Relaxed surfaces of AgInHg2S4 (I-42m)

Miller indices refer to the conventional cell with roughly a = 5.9 Å, c = 11.7 Å. A slab's termination, or an adsorbate's site, needn't be the most stable one. Unless it was free, the lattice is the bulk crystal's, which may come from another functional.

A (001) slab (3 Ag, 6 Hg, 3 In and 12 S atoms), relaxed in r2SCAN:
24
Lattice="5.9103 0 0 0 5.9103 0 0 0 31.7883" pbc="T T F"
Hg 0 2.955 8.428
S 4.364 1.218 8.598
S 1.546 4.692 8.598
Ag 2.955 2.955 9.921
In 0 0 10.148
S 1.458 1.493 11.496
S 4.452 4.417 11.496
Hg 2.955 0 12.955
Hg 0 2.955 13.034
S 4.393 1.494 14.49
S 1.517 4.416 14.49
Ag 0 0 15.894
In 2.955 2.955 15.894
S 1.517 1.494 17.298
S 4.393 4.416 17.298
Hg 2.955 0 18.833
Hg 0 2.955 18.754
S 4.452 1.493 20.292
S 1.458 4.417 20.292
In 0 0 21.64
Ag 2.955 2.955 21.867
S 1.546 1.218 23.19
S 4.364 4.692 23.19
Hg 0 2.955 23.36

A (001) slab (3 Ag, 6 Hg, 3 In and 12 S atoms), relaxed in r2SCAN with the first 12 atoms held:
24
Lattice="5.9103 0 0 0 5.9103 0 0 0 30.3837" pbc="T T F"
S 4.462 1.448 11.592
S 1.448 4.462 11.592
In 0 0 12.996
Ag 2.955 2.955 12.996
S 1.448 1.448 14.401
S 4.462 4.462 14.401
Hg 2.955 0 15.894
Hg 0 2.955 15.894
S 4.403 1.507 17.388
S 1.507 4.403 17.388
Ag 0 0 18.792
In 2.955 2.955 18.792
In 2.955 2.955 6.605
Ag 0 0 8.282
S 1.647 1.647 8.569
S 4.263 4.263 8.569
Hg 2.955 0 10.084
Hg 0 2.955 10.084
S 1.533 1.533 20.198
S 4.378 4.378 20.198
Hg 2.955 0 21.733
Hg 0 2.955 21.733
S 5.172 0.738 23.059
S 0.738 5.172 23.059

A (101) slab (6 Ag, 12 Hg, 6 In and 24 S atoms), relaxed in r2SCAN:
48
Lattice="5.9103 0 0 0 13.0119 0 0 0 30.1962" pbc="T T F"
S 1.217 4.517 7.731
S 4.223 10.871 7.792
Ag 0.011 12.445 8.216
Hg 2.928 3.615 9.007
S 1.762 0.726 9.133
S 4.388 7.025 9.074
Hg 5.594 9.224 9.1
In 0.073 5.256 9.746
In 2.961 11.668 9.77
S 4.65 3.257 10.59
S 1.607 9.713 10.569
Hg 0.104 0.957 11.025
Hg 3.073 7.563 11.153
S 1.429 5.746 11.784
S 4.372 12.214 11.776
Ag 2.963 3.795 12.447
Ag 0.028 10.318 12.484
S 1.403 1.884 13.109
S 4.404 8.4 13.19
Hg 5.897 6.412 13.806
Hg 2.953 13.004 13.801
S 4.458 4.381 14.442
S 1.539 10.92 14.449
In 5.908 2.469 15.077
In 2.953 8.996 15.119
S 4.494 0.544 15.747
S 1.503 7.083 15.754
Hg 2.942 5.052 16.39
Hg 5.908 11.472 16.396
S 1.449 3.064 17.007
S 4.358 9.58 17.087
Ag 2.983 1.146 17.713
Ag 0.007 7.669 17.749
S 4.384 5.718 18.413
S 1.417 12.262 18.421
Hg 0.118 3.901 19.043
Hg 3.059 10.507 19.171
S 4.562 1.751 19.628
S 1.695 8.208 19.606
In 3.029 6.208 20.45
In 0.005 12.808 20.426
Hg 2.639 2.24 21.096
S 1.432 4.439 21.122
S 4.717 10.738 21.064
Hg 5.884 7.849 21.189
Ag 2.966 12.031 21.98
S 1.268 0.594 22.404
S 4.172 6.947 22.465
